Relaxed crystal structures

Cs2Pd3S4 (Fmmm), relaxed in r2SCAN+rVV10:
{"group": "Fmmm", "cell": {"a": 6.285, "b": 10.664, "c": 13.922}, "sites": [["Cs", "8i", 0, 0, 0.3388], ["Pd", "4a", 0, 0, 0], ["Pd", "8e", 0.25, 0.25, 0], ["S", "16m", 0, 0.1681, 0.1096]]}

K2Pd3S4 (Fddd), relaxed in r2SCAN+rVV10:
{"group": "Fddd", "origin": 2, "cell": {"a": 6.097, "b": 10.602, "c": 25.284}, "sites": [["K", "16g", 0.125, 0.125, 0.5471], ["Pd", "8a", 0.125, 0.125, 0.125], ["Pd", "16g", 0.125, 0.125, 0.3741], ["S", "32h", 0.1191, 0.2917, 0.0635]]}

Na2PdS2 (Cmc21), relaxed in r2SCAN+rVV10:
{"group": "Cmc2_1", "cell": {"a": 3.538, "b": 10.23, "c": 10.75}, "sites": [["Na", "4a", 0, 0.0666, 0], ["Na", "4a", 0, 0.3267, 0.2109], ["Pd", "4a", 0, 0.3651, 0.8751], ["S", "4a", 0, 0.0454, 0.2574], ["S", "4a", 0, 0.2223, 0.4951]]}

BaPd2S4 (P21/m), relaxed in r2SCAN+rVV10:
{"group": "P2_1/m", "cell": {"a": 6.716, "b": 6.771, "c": 7.227, "beta": 110.49}, "sites": [["Ba", "2e", 0.282, 0.25, 0.4919], ["Pd", "2a", 0, 0, 0], ["Pd", "2e", 0.5192, 0.25, 0.0132], ["S", "2e", 0.0276, 0.25, 0.7864], ["S", "2e", 0.7946, 0.25, 0.505], ["S", "4f", 0.3696, 0.0038, 0.1471]]}

BaPd3S4 (Pm-3n), relaxed in r2SCAN+rVV10:
{"group": "Pm-3n", "cell": {"a": 6.831}, "sites": [["Ba", "2a", 0, 0, 0], ["Pd", "6c", 0.25, 0, 0.5], ["S", "8e", 0.25, 0.25, 0.25]]}

CdPd3S4 (P42/m), relaxed in r2SCAN+rVV10:
{"group": "P4_2/m", "cell": {"a": 6.764, "c": 6.547}, "sites": [["Cd", "2e", 0, 0, 0.25], ["Pd", "2c", 0, 0.5, 0], ["Pd", "4j", 0.45, 0.275, 0], ["S", "8k", 0.1956, 0.332, 0.2359]]}

CuPdS2 (Pmna), relaxed in r2SCAN+rVV10:
{"group": "Pmna", "cell": {"a": 6.08, "b": 4.761, "c": 5}, "sites": [["Cu", "2a", 0, 0, 0], ["Pd", "2c", 0.5, 0.5, 0], ["S", "4g", 0.25, 0.2411, 0.25]]}
